Relaxed structures from a DFT study of the Mo vacancy at the 1/2⟨111⟩ 71° mixed dislocation in Mo (Im-3m)

They can include metastable forms and reference structures, such as a clean host or a free molecule. Learned potentials proposed many of the starting structures, and made any amorphous part.

The defect in the dipole's cell (Mo608), relaxed in PBEsol with the first 420 atoms held:
608
Lattice="37.2058 0 -0.4518 1.2365 31.0146 0.4354 0 0 8.1315" pbc="T T T"
Mo 25.064 1.937 -0.149
Mo 32.927 1.933 -0.083
Mo 28.993 4.07 -0.117
Mo 36.82 4.25 -0.085
Mo 21.181 4.267 -0.144
Mo 25.13 6.333 -0.12
Mo 32.86 6.316 -0.112
Mo 17.371 6.608 -0.111
Mo 28.992 8.49 -0.117
Mo 36.648 8.634 -0.127
Mo 21.357 8.67 -0.1
Mo 32.789 10.741 -0.128
Mo 25.204 10.775 -0.101
Mo 21.506 13.174 -0.055
Mo 13.905 9.036 0.001
Mo 17.725 11.089 -0.047
Mo 14.124 13.567 0.037
Mo 17.855 15.637 0.018
Mo 10.41 11.468 0.111
Mo 10.399 15.875 0.106
Mo 6.924 9.01 0.228
Mo 6.688 13.537 0.182
Mo 22.271 30.952 0.219
Mo 3.434 6.584 0.337
Mo 3.089 11.046 0.273
Mo 3.693 2.279 0.429
Mo 7.634 4.643 0.438
Mo 38.205 30.953 0.424
Mo 7.77 0.3 0.521
Mo 15.705 0.194 0.643
Mo 11.747 2.535 0.604
Mo 19.779 2.158 0.719
Mo 15.888 4.507 0.737
Mo 11.963 6.821 0.708
Mo 27.685 1.873 0.775
Mo 35.569 2.031 0.842
Mo 31.592 4.093 0.797
Mo 23.794 4.17 0.767
Mo 27.705 6.286 0.785
Mo 35.445 6.386 0.794
Mo 19.969 6.503 0.786
Mo 31.546 8.502 0.784
Mo 23.896 8.584 0.795
Mo 16.336 8.886 0.841
Mo 27.727 10.72 0.792
Mo 35.31 10.815 0.764
Mo 20.198 10.967 0.831
Mo 23.987 13.062 0.827
Mo 16.582 13.432 0.902
Mo 20.321 15.509 0.894
Mo 5.072 28.987 0.946
Mo 9.275 9.206 1.041
Mo 12.848 11.391 0.952
Mo 9.16 13.642 1.036
Mo 12.898 15.846 0.98
Mo 16.654 17.957 0.961
Mo 9.136 18.08 1.014
Mo 20.443 20.052 0.958
Mo 5.331 20.204 1.024
Mo 12.914 20.298 0.997
Mo 16.745 22.435 0.993
Mo 9.094 22.517 1.004
Mo 20.672 24.516 1.003
Mo 5.196 24.632 0.994
Mo 12.935 24.733 1.003
Mo 16.847 26.849 1.021
Mo 9.049 26.926 0.991
Mo 12.955 29.146 1.013
Mo 5.542 11.198 1.137
Mo 5.418 15.718 1.07
Mo 20.862 28.861 1.069
Mo 24.936 30.825 1.146
Mo 6.079 6.699 1.244
Mo 1.978 8.735 1.219
Mo 1.771 13.242 1.159
Mo 2.253 4.361 1.279
Mo 2.436 0.066 1.365
Mo 6.379 2.417 1.367
Mo 10.411 0.344 1.469
Mo 10.405 4.759 1.465
Mo 18.37 0.067 1.57
Mo 22.428 2.039 1.639
Mo 14.434 2.425 1.569
Mo 30.302 1.872 1.702
Mo 26.396 4.1 1.68
Mo 34.199 4.157 1.712
Mo 18.549 4.379 1.656
Mo 30.28 6.28 1.691
Mo 22.553 6.41 1.687
Mo 14.726 6.717 1.691
Mo 26.442 8.519 1.693
Mo 34.1 8.553 1.686
Mo 18.83 8.77 1.719
Mo 30.258 10.707 1.687
Mo 22.694 10.862 1.719
Mo 15.277 11.234 1.798
Mo 19.039 13.299 1.776
Mo 19.135 17.845 1.843
Mo 11.562 9.219 1.891
Mo 11.65 13.653 1.893
Mo 7.902 15.827 1.942
Mo 15.384 15.757 1.855
Mo 11.649 18.09 1.903
Mo 15.437 20.244 1.889
Mo 7.852 20.278 1.916
Mo 19.283 22.349 1.888
Mo 11.648 22.529 1.905
Mo 7.78 24.703 1.9
Mo 15.511 24.686 1.909
Mo 3.821 26.769 1.873
Mo 19.46 26.752 1.932
Mo 11.648 26.949 1.905
Mo 7.714 29.086 1.871
Mo 15.577 29.082 1.937
Mo 7.973 11.368 1.982
Mo 4.231 13.387 2.03
Mo 0.83 6.478 2.149
Mo 4.482 8.855 2.097
Mo 0.609 10.919 2.105
Mo 1.02 2.149 2.216
Mo 4.919 4.491 2.198
Mo 8.834 6.815 2.218
Mo 5.109 0.192 2.293
Mo 9.07 2.532 2.331
Mo 13.05 0.301 2.416
Mo 17.114 2.289 2.507
Mo 13.177 4.653 2.495
Mo 25.064 1.937 2.562
Mo 32.927 1.933 2.628
Mo 28.993 4.07 2.593
Mo 36.82 4.25 2.625
Mo 21.181 4.267 2.567
Mo 25.13 6.333 2.59
Mo 32.86 6.316 2.599
Mo 17.371 6.608 2.6
Mo 28.992 8.49 2.594
Mo 36.648 8.634 2.584
Mo 21.357 8.67 2.61
Mo 32.789 10.741 2.583
Mo 25.204 10.775 2.61
Mo 13.905 9.036 2.712
Mo 17.725 11.089 2.663
Mo 21.506 13.174 2.656
Mo 14.124 13.567 2.748
Mo 17.855 15.637 2.729
Mo 2.414 28.87 2.735
Mo 10.41 11.467 2.822
Mo 10.399 15.875 2.816
Mo 6.629 18.014 2.839
Mo 14.158 18.044 2.789
Mo 17.947 20.157 2.78
Mo 10.383 20.311 2.812
Mo 6.541 22.465 2.813
Mo 14.199 22.5 2.805
Mo 18.088 24.609 2.811
Mo 10.36 24.739 2.807
Mo 6.441 26.862 2.786
Mo 14.244 26.919 2.819
Mo 10.339 29.147 2.796
Mo 6.924 9.01 2.939
Mo 6.688 13.537 2.893
Mo 18.212 28.98 2.86
Mo 22.271 30.952 2.93
Mo 3.434 6.584 3.047
Mo 3.089 11.046 2.983
Mo 3.693 2.279 3.139
Mo 7.634 4.643 3.148
Mo 38.205 30.953 3.135
Mo 7.77 0.3 3.232
Mo 11.747 2.535 3.315
Mo 15.705 0.194 3.353
Mo 19.779 2.158 3.43
Mo 15.888 4.507 3.448
Mo 11.963 6.821 3.419
Mo 27.685 1.873 3.485
Mo 31.592 4.093 3.508
Mo 23.794 4.17 3.477
Mo 27.705 6.286 3.495
Mo 35.445 6.386 3.505
Mo 19.969 6.503 3.497
Mo 31.546 8.502 3.495
Mo 23.896 8.584 3.505
Mo 27.727 10.72 3.502
Mo 35.31 10.815 3.475
Mo 20.198 10.967 3.542
Mo 23.987 13.062 3.537
Mo 35.569 2.031 3.553
Mo 16.336 8.886 3.552
Mo 16.582 13.432 3.612
Mo 20.321 15.509 3.605
Mo 12.848 11.391 3.662
Mo 9.16 13.642 3.746
Mo 12.898 15.846 3.691
Mo 16.654 17.957 3.672
Mo 9.136 18.08 3.725
Mo 20.443 20.052 3.668
Mo 5.331 20.204 3.735
Mo 12.914 20.298 3.707
Mo 16.745 22.435 3.704
Mo 9.094 22.517 3.714
Mo 20.672 24.516 3.713
Mo 5.196 24.632 3.704
Mo 12.935 24.733 3.714
Mo 16.847 26.849 3.732
Mo 9.049 26.926 3.701
Mo 5.072 28.987 3.657
Mo 12.955 29.146 3.724
Mo 9.274 9.205 3.752
Mo 5.542 11.198 3.848
Mo 5.418 15.718 3.78
Mo 20.862 28.861 3.78
Mo 1.978 8.735 3.929
Mo 1.771 13.242 3.869
Mo 24.936 30.825 3.857
Mo 2.253 4.361 3.99
Mo 6.079 6.699 3.954
Mo 2.436 0.066 4.075
Mo 6.379 2.417 4.078
Mo 10.411 0.344 4.179
Mo 10.405 4.759 4.176
Mo 18.37 0.067 4.28
Mo 22.428 2.039 4.349
Mo 14.434 2.425 4.279
Mo 30.302 1.872 4.413
Mo 26.396 4.1 4.39
Mo 34.199 4.157 4.423
Mo 18.549 4.379 4.367
Mo 30.28 6.28 4.402
Mo 22.553 6.41 4.398
Mo 14.726 6.717 4.402
Mo 26.442 8.519 4.404
Mo 34.1 8.553 4.396
Mo 18.83 8.77 4.429
Mo 30.258 10.707 4.397
Mo 22.694 10.862 4.429
Mo 15.277 11.234 4.509
Mo 19.039 13.299 4.487
Mo 11.562 9.219 4.602
Mo 11.65 13.653 4.603
Mo 15.384 15.757 4.565
Mo 19.135 17.845 4.553
Mo 11.649 18.09 4.613
Mo 15.437 20.244 4.6
Mo 7.852 20.278 4.627
Mo 19.283 22.349 4.599
Mo 11.648 22.529 4.616
Mo 7.78 24.703 4.61
Mo 15.511 24.686 4.619
Mo 3.821 26.769 4.584
Mo 19.46 26.752 4.642
Mo 11.648 26.949 4.616
Mo 7.714 29.086 4.581
Mo 15.577 29.082 4.647
Mo 7.973 11.368 4.693
Mo 4.231 13.387 4.741
Mo 7.902 15.827 4.653
Mo 4.482 8.855 4.808
Mo 0.609 10.919 4.816
Mo 1.02 2.149 4.926
Mo 4.919 4.491 4.909
Mo 0.83 6.478 4.86
Mo 8.834 6.815 4.928
Mo 5.109 0.192 5.004
Mo 9.07 2.532 5.041
Mo 13.05 0.301 5.126
Mo 17.114 2.289 5.218
Mo 13.177 4.653 5.205
Mo 25.064 1.937 5.272
Mo 32.927 1.933 5.338
Mo 28.993 4.07 5.304
Mo 36.82 4.25 5.336
Mo 21.181 4.267 5.277
Mo 25.13 6.333 5.301
Mo 32.86 6.316 5.309
Mo 17.371 6.608 5.31
Mo 28.992 8.49 5.304
Mo 36.648 8.634 5.294
Mo 21.357 8.67 5.321
Mo 32.788 10.741 5.293
Mo 25.204 10.775 5.32
Mo 13.905 9.036 5.422
Mo 17.725 11.089 5.374
Mo 21.506 13.174 5.366
Mo 17.855 15.637 5.439
Mo 2.414 28.87 5.445
Mo 10.41 11.467 5.532
Mo 14.124 13.567 5.459
Mo 10.399 15.875 5.527
Mo 14.158 18.044 5.5
Mo 17.947 20.157 5.49
Mo 10.383 20.311 5.522
Mo 6.541 22.465 5.524
Mo 14.199 22.5 5.516
Mo 18.088 24.609 5.522
Mo 10.36 24.739 5.518
Mo 6.441 26.862 5.497
Mo 14.244 26.919 5.529
Mo 10.339 29.147 5.507
Mo 6.924 9.01 5.649
Mo 6.688 13.537 5.603
Mo 6.629 18.014 5.55
Mo 18.212 28.98 5.57
Mo 22.271 30.952 5.64
Mo 3.089 11.046 5.694
Mo 3.693 2.279 5.85
Mo 3.434 6.584 5.758
Mo 38.205 30.953 5.845
Mo 7.77 0.3 5.942
Mo 7.634 4.642 5.859
Mo 11.747 2.535 6.025
Mo 15.705 0.194 6.064
Mo 19.779 2.158 6.14
Mo 11.963 6.821 6.129
Mo 27.685 1.873 6.196
Mo 31.592 4.093 6.218
Mo 23.794 4.17 6.188
Mo 15.888 4.507 6.158
Mo 27.705 6.286 6.206
Mo 35.445 6.386 6.215
Mo 19.969 6.503 6.207
Mo 31.546 8.502 6.205
Mo 23.896 8.584 6.216
Mo 27.727 10.72 6.213
Mo 35.31 10.815 6.185
Mo 23.987 13.062 6.248
Mo 35.569 2.031 6.263
Mo 16.336 8.886 6.262
Mo 20.198 10.967 6.252
Mo 16.582 13.432 6.323
Mo 20.321 15.509 6.315
Mo 12.848 11.39 6.373
Mo 12.898 15.846 6.401
Mo 16.654 17.957 6.382
Mo 9.136 18.08 6.435
Mo 20.443 20.052 6.379
Mo 5.331 20.204 6.445
Mo 12.914 20.298 6.418
Mo 16.745 22.435 6.415
Mo 9.094 22.517 6.425
Mo 20.672 24.516 6.424
Mo 5.196 24.632 6.415
Mo 12.935 24.733 6.424
Mo 16.847 26.849 6.442
Mo 9.049 26.926 6.412
Mo 5.072 28.987 6.367
Mo 12.955 29.146 6.434
Mo 9.274 9.206 6.463
Mo 9.16 13.642 6.457
Mo 5.418 15.718 6.491
Mo 20.862 28.861 6.49
Mo 1.978 8.735 6.64
Mo 5.542 11.198 6.558
Mo 1.771 13.242 6.58
Mo 24.936 30.826 6.567
Mo 2.253 4.361 6.7
Mo 6.079 6.699 6.665
Mo 2.436 0.066 6.786
Mo 6.379 2.417 6.789
Mo 10.411 0.344 6.89
Mo 10.405 4.758 6.887
Mo 18.37 0.067 6.991
Mo 14.434 2.425 6.99
Mo 30.302 1.872 7.124
Mo 22.428 2.039 7.06
Mo 26.396 4.1 7.101
Mo 34.199 4.157 7.134
Mo 18.549 4.379 7.078
Mo 30.28 6.28 7.113
Mo 22.553 6.41 7.109
Mo 14.726 6.717 7.113
Mo 26.442 8.519 7.115
Mo 34.1 8.553 7.107
Mo 18.83 8.77 7.14
Mo 30.258 10.707 7.108
Mo 22.694 10.862 7.14
Mo 15.277 11.234 7.22
Mo 19.039 13.299 7.198
Mo 11.562 9.219 7.313
Mo 11.65 13.653 7.314
Mo 15.384 15.757 7.276
Mo 19.135 17.845 7.264
Mo 11.649 18.09 7.324
Mo 15.437 20.244 7.311
Mo 7.852 20.278 7.338
Mo 19.283 22.349 7.31
Mo 11.648 22.529 7.327
Mo 7.78 24.703 7.321
Mo 15.511 24.686 7.33
Mo 3.821 26.769 7.295
Mo 11.648 26.949 7.327
Mo 7.714 29.086 7.292
Mo 7.973 11.368 7.404
Mo 7.902 15.827 7.364
Mo 19.46 26.752 7.353
Mo 15.577 29.082 7.358
Mo 4.482 8.855 7.519
Mo 0.609 10.919 7.527
Mo 4.231 13.387 7.452
Mo 1.02 2.149 7.637
Mo 4.919 4.491 7.62
Mo 0.83 6.478 7.571
Mo 8.834 6.815 7.639
Mo 5.109 0.192 7.715
Mo 13.05 0.301 7.837
Mo 9.07 2.532 7.752
Mo 17.114 2.289 7.929
Mo 13.177 4.653 7.916
Mo 14.158 18.044 8.211
Mo 17.947 20.157 8.201
Mo 10.383 20.311 8.233
Mo 6.541 22.465 8.235
Mo 14.199 22.5 8.227
Mo 18.088 24.609 8.233
Mo 10.36 24.739 8.229
Mo 6.441 26.862 8.208
Mo 14.244 26.919 8.24
Mo 2.414 28.87 8.156
Mo 10.339 29.147 8.218
Mo 6.629 18.014 8.261
Mo 18.212 28.98 8.281
Mo 36.502 13.115 -0.172
Mo 32.733 15.204 -0.161
Mo 28.991 12.931 -0.114
Mo 25.259 15.272 -0.061
Mo 21.608 17.727 0.013
Mo 25.397 19.806 -0.001
Mo 21.83 22.25 0.068
Mo 25.968 24.277 0.107
Mo 22.101 26.634 0.135
Mo 2.945 15.586 0.198
Mo 26.212 28.584 0.228
Mo 30.238 26.271 0.331
Mo 30.229 30.674 0.32
Mo 30.421 22.068 0.395
Mo 34.256 28.596 0.414
Mo 34.513 24.307 0.537
Mo 35.048 19.85 0.639
Mo 35.214 15.316 0.71
Mo 31.473 17.385 0.744
Mo 31.504 12.942 0.772
Mo 27.743 15.18 0.809
Mo 27.829 19.676 0.835
Mo 24.068 17.598 0.889
Mo 24.349 22.134 0.951
Mo 1.426 22.286 1.019
Mo 1.173 26.652 0.957
Mo 1.65 17.787 1.078
Mo 28.73 24.154 1.104
Mo 24.771 26.496 1.059
Mo 28.893 28.478 1.192
Mo 32.982 26.363 1.337
Mo 32.87 30.716 1.265
Mo 37.18 24.428 1.444
Mo 36.943 28.735 1.355
Mo 37.519 19.988 1.507
Mo 33.482 22.047 1.475
Mo 37.685 15.446 1.583
Mo 33.937 17.494 1.597
Mo 26.482 12.976 1.71
Mo 34.011 13.009 1.655
Mo 30.238 15.149 1.679
Mo 26.53 17.472 1.748
Mo 30.227 19.57 1.662
Mo 22.787 15.386 1.773
Mo 22.93 19.937 1.839
Mo 26.77 21.978 1.797
Mo 3.984 22.384 1.914
Mo 23.287 24.404 1.905
Mo 4.131 17.913 1.958
Mo 27.476 26.348 2.028
Mo 23.535 28.723 1.997
Mo 27.59 30.714 2.087
Mo 31.724 24.123 2.208
Mo 31.567 28.486 2.165
Mo 35.531 30.823 2.203
Mo 35.705 26.519 2.291
Mo 36.086 22.171 2.374
Mo 36.5 13.117 2.537
Mo 36.393 17.646 2.462
Mo 32.64 19.661 2.492
Mo 28.991 12.931 2.597
Mo 32.734 15.198 2.551
Mo 25.256 15.266 2.646
Mo 28.997 17.37 2.602
Mo 29.069 21.805 2.612
Mo 21.608 17.726 2.725
Mo 25.376 19.785 2.708
Mo 2.811 20.106 2.842
Mo 21.825 22.251 2.782
Mo 25.932 24.292 2.833
Mo 2.594 24.538 2.8
Mo 22.102 26.632 2.847
Mo 2.946 15.586 2.908
Mo 26.218 28.578 2.939
Mo 30.23 26.256 3.029
Mo 30.229 30.673 3.031
Mo 34.253 28.595 3.123
Mo 34.524 24.301 3.228
Mo 35.064 19.837 3.34
Mo 35.217 15.311 3.422
Mo 31.332 21.799 3.401
Mo 31.505 12.941 3.482
Mo 27.737 15.178 3.516
Mo 31.47 17.376 3.458
Mo 24.071 17.595 3.599
Mo 27.798 19.624 3.56
Mo 24.333 22.13 3.671
Mo 1.433 22.285 3.726
Mo 1.175 26.653 3.667
Mo 1.651 17.786 3.788
Mo 28.713 24.186 3.847
Mo 24.772 26.495 3.777
Mo 28.896 28.479 3.903
Mo 32.979 26.359 4.033
Mo 32.872 30.718 3.975
Mo 37.186 24.427 4.15
Mo 36.943 28.736 4.065
Mo 37.523 19.988 4.216
Mo 33.683 22.008 4.235
Mo 37.687 15.446 4.293
Mo 33.934 17.494 4.31
Mo 26.483 12.977 4.422
Mo 34.009 13.01 4.367
Mo 30.239 15.153 4.392
Mo 30.22 19.56 4.382
Mo 22.785 15.386 4.484
Mo 26.525 17.458 4.464
Mo 26.761 21.966 4.519
Mo 22.93 19.943 4.556
Mo 3.982 22.384 4.624
Mo 23.286 24.399 4.622
Mo 4.131 17.912 4.668
Mo 27.495 26.336 4.749
Mo 23.535 28.724 4.707
Mo 27.589 30.715 4.797
Mo 31.781 24.194 4.948
Mo 31.565 28.484 4.874
Mo 35.531 30.823 4.913
Mo 35.705 26.518 4.998
Mo 36.118 22.166 5.099
Mo 36.501 13.115 5.248
Mo 36.39 17.645 5.174
Mo 32.649 19.647 5.209
Mo 28.991 12.931 5.307
Mo 32.738 15.2 5.265
Mo 28.99 17.363 5.316
Mo 25.256 15.266 5.357
Mo 21.608 17.726 5.435
Mo 25.383 19.796 5.43
Mo 29.093 21.793 5.383
Mo 21.825 22.249 5.496
Mo 25.959 24.274 5.549
Mo 2.594 24.539 5.511
Mo 2.946 15.586 5.619
Mo 2.811 20.105 5.554
Mo 22.1 26.634 5.557
Mo 26.216 28.582 5.65
Mo 30.229 30.673 5.741
Mo 30.24 26.263 5.754
Mo 34.251 28.593 5.833
Mo 34.543 24.318 5.944
Mo 35.218 15.31 6.133
Mo 35.066 19.831 6.064
Mo 31.362 21.81 6.121
Mo 31.504 12.942 6.193
Mo 27.742 15.176 6.23
Mo 31.465 17.39 6.174
Mo 24.066 17.596 6.312
Mo 27.802 19.629 6.278
Mo 24.382 22.14 6.398
Mo 1.43 22.287 6.44
Mo 1.173 26.651 6.377
Mo 1.651 17.786 6.499
Mo 24.772 26.496 6.483
Mo 28.792 24.102 6.61
Mo 28.895 28.479 6.612
Mo 32.871 30.717 6.685
Mo 32.999 26.369 6.751
Mo 36.943 28.735 6.776
Mo 37.524 19.983 6.932
Mo 37.184 24.431 6.867
Mo 37.685 15.446 7.005
Mo 33.932 17.506 7.025
Mo 33.645 22.022 6.971
Mo 26.482 12.977 7.133
Mo 34.011 13.008 7.079
Mo 30.239 15.15 7.102
Mo 30.211 19.578 7.104
Mo 22.788 15.387 7.194
Mo 26.522 17.457 7.177
Mo 22.936 19.943 7.264
Mo 26.971 22.013 7.296
Mo 3.982 22.384 7.336
Mo 23.294 24.402 7.328
Mo 4.132 17.912 7.379
Mo 27.493 26.338 7.443
Mo 23.535 28.723 7.417
Mo 27.591 30.713 7.508
Mo 31.568 28.486 7.584
Mo 35.53 30.823 7.623
Mo 31.772 24.193 7.672
Mo 35.706 26.519 7.714
Mo 36.097 22.171 7.817
Mo 36.391 17.649 7.885
Mo 32.608 19.708 7.937
Mo 28.989 17.37 8.029
Mo 2.595 24.539 8.221
Mo 2.812 20.106 8.265
